Relaxed structures: I4/mcm Ta2Si(211) on Fm-3m LaTe(100)

2 cells of Ta2Si(211) on 4 of LaTe(100), with [11-3] along [011]; the film is strained by +4.8% and +1.0% in the plane and −1.6% along its normal. The learned potential PET-MAD placed the film on the substrate, for up to three pairs of terminations. DFT then relaxed up to 6 Å on each side of the interface, with the rest of the substrate held and the rest of the film rigid, and the same atoms of each slab alone.

The interface (16 La, 20 Si, 40 Ta and 16 Te atoms), relaxed in r2SCAN+rVV10:
92
Lattice="-9.1449 0 0 -4.5725 -9.1449 0 0 0 36" pbc="T T F"
Te -9.13 -4.58 6.535
Te -4.557 -4.58 6.535
Te -9.13 -0.008 6.535
Te -4.557 -0.008 6.535
La -11.416 -6.865 6.947
La -6.843 -6.865 6.947
La -6.843 -2.292 6.947
La -2.271 -2.292 6.947
La -9.137 -4.579 9.867
La -4.565 -4.579 9.867
La -9.137 -0.006 9.867
La -4.565 -0.006 9.867
Te -11.423 -6.864 10.022
Te -6.85 -6.864 10.022
Te -6.85 -2.292 10.022
Te -2.278 -2.292 10.022
La -6.839 -6.888 13.132
La -2.287 -2.293 13.124
La -11.413 -6.855 13.227
Te -9.123 -4.577 13.171
Te -4.56 -4.599 13.194
La -6.828 -2.314 13.223
Te -9.11 -0.017 13.175
Te -4.576 -0.002 13.247
Te -6.775 -6.873 16.259
Te -2.356 -2.419 16.252
La -13.626 -9.11 16.49
La -9.309 -4.579 16.463
Te -6.86 -2.225 16.488
La -4.681 -4.548 16.557
Te -11.331 -6.931 16.665
La -4.295 -0.049 16.672
Si -8.015 -5.194 18.892
Si -1.293 -0.715 18.85
Ta -3.426 -6.034 19.149
Ta -5.916 -1.529 19.154
Ta -6.466 -7.283 19.269
Ta -2.876 -2.832 19.255
Ta -9.692 -7.278 19.358
Ta -8.647 -2.627 19.354
Si -3.586 -0.268 19.745
Ta -12.765 -8.753 19.8
Si -10.31 -4.754 19.774
Ta -5.754 -4.243 19.819
Si -10.421 -9.041 21.131
Si -3.514 -4.464 21.179
Ta -8.166 -5.268 21.431
Ta -1.311 -0.67 21.398
Ta -11.14 -6.555 21.714
Ta -5.124 -6.608 21.686
Ta -7.395 -2.04 21.705
Ta -4.3 -1.978 21.722
Ta -8.116 -8.017 22.077
Ta -10.387 -3.412 22.096
Si -12.699 -8.707 22.338
Si -5.83 -4.141 22.345
Si -5.884 -8.356 23.539
Si -8.171 -3.786 23.55
Ta -10.404 -9.089 23.721
Ta -3.547 -4.521 23.745
Ta -9.702 -5.94 24.076
Ta -6.617 -5.868 24.126
Ta -2.843 -1.367 24.076
Ta -8.903 -1.295 24.126
Ta -3.647 -7.244 24.479
Ta -5.933 -2.671 24.479
Si -8.131 -8.017 24.711
Si -10.417 -3.445 24.711
Si -10.463 -7.679 25.883
Si -3.604 -3.106 25.883
Ta -5.868 -8.4 26.17
Ta -8.154 -3.828 26.17
Ta -5.158 -5.287 26.468
Ta -11.195 -5.218 26.525
Ta -7.445 -0.714 26.468
Ta -4.337 -0.645 26.525
Ta -8.111 -6.558 26.875
Ta -1.252 -1.986 26.875
Si -12.718 -7.337 27.015
Si -5.859 -2.765 27.015
Ta -10.426 -7.636 28.453
Si -5.93 -6.979 28.52
Ta -3.567 -3.063 28.453
Si -8.216 -2.407 28.52
Ta -7.473 -9.14 28.739
Ta -9.76 -4.568 28.739
Ta -13.444 -9.041 28.756
Ta -6.585 -4.468 28.756
Ta -3.541 -5.8 29.004
Ta -5.828 -1.228 29.004
Si -8.198 -6.581 29.53
Si -1.339 -2.009 29.53

The strained slab of I4/mcm Ta2Si(211) alone (20 Si and 40 Ta atoms), relaxed in r2SCAN+rVV10:
60
Lattice="-9.1449 0 0 -4.5725 -9.1449 0 0 0 24" pbc="T T F"
Si -7.912 -5.242 6.579
Si -1.053 -0.669 6.579
Ta -3.422 -6.09 7.176
Ta -5.707 -1.517 7.176
Ta -9.431 -7.351 7.392
Ta -6.426 -7.264 7.388
Ta -2.572 -2.778 7.392
Ta -8.713 -2.693 7.389
Si -10.205 -4.894 7.491
Si -3.345 -0.322 7.491
Ta -12.612 -8.824 7.658
Ta -5.754 -4.252 7.658
Si -10.35 -9.021 9.091
Si -3.491 -4.448 9.091
Ta -8.05 -5.256 9.248
Ta -1.191 -0.684 9.248
Ta -5 -6.59 9.605
Ta -11.049 -6.503 9.594
Ta -7.286 -2.018 9.605
Ta -4.19 -1.93 9.594
Ta -8.036 -8.033 9.934
Ta -10.322 -3.46 9.934
Si -12.593 -8.703 10.236
Si -5.734 -4.13 10.235
Si -5.802 -8.379 11.424
Si -8.088 -3.807 11.424
Ta -10.305 -9.115 11.65
Ta -3.447 -4.542 11.649
Ta -9.609 -5.955 11.97
Ta -6.523 -5.883 12.02
Ta -2.75 -1.383 11.97
Ta -8.809 -1.311 12.02
Ta -12.699 -7.259 12.372
Ta -5.84 -2.687 12.372
Si -8.038 -8.033 12.604
Si -10.324 -3.46 12.604
Si -10.37 -7.694 13.776
Si -3.511 -3.122 13.776
Ta -5.774 -8.416 14.063
Ta -8.06 -3.843 14.063
Ta -5.065 -5.302 14.361
Ta -11.102 -5.233 14.419
Ta -7.351 -0.73 14.361
Ta -4.243 -0.66 14.419
Ta -8.018 -6.574 14.769
Ta -1.159 -2.001 14.769
Si -12.625 -7.353 14.909
Si -5.766 -2.78 14.909
Ta -10.333 -7.651 16.347
Ta -3.474 -3.079 16.347
Si -5.837 -6.995 16.413
Si -8.123 -2.422 16.413
Ta -13.351 -9.056 16.649
Ta -9.666 -4.583 16.633
Ta -6.492 -4.484 16.649
Ta -2.808 -0.011 16.633
Ta -3.448 -5.816 16.898
Ta -5.734 -1.243 16.898
Si -8.104 -6.596 17.424
Si -1.246 -2.024 17.424
